Relaxed crystal structures

NpAs (Pm-3m), relaxed in r2SCAN:
{"group": "Pm-3m", "cell": {"a": 3.583}, "sites": [["Np", "1a", 0, 0, 0], ["As", "1b", 0.5, 0.5, 0.5]]}

TiNb (Pm-3m), relaxed in r2SCAN:
{"group": "Pm-3m", "cell": {"a": 3.284}, "sites": [["Ti", "1a", 0, 0, 0], ["Nb", "1b", 0.5, 0.5, 0.5]]}

LiCa (Pm-3m), relaxed in r2SCAN:
{"group": "Pm-3m", "cell": {"a": 4.006}, "sites": [["Li", "1a", 0, 0, 0], ["Ca", "1b", 0.5, 0.5, 0.5]]}
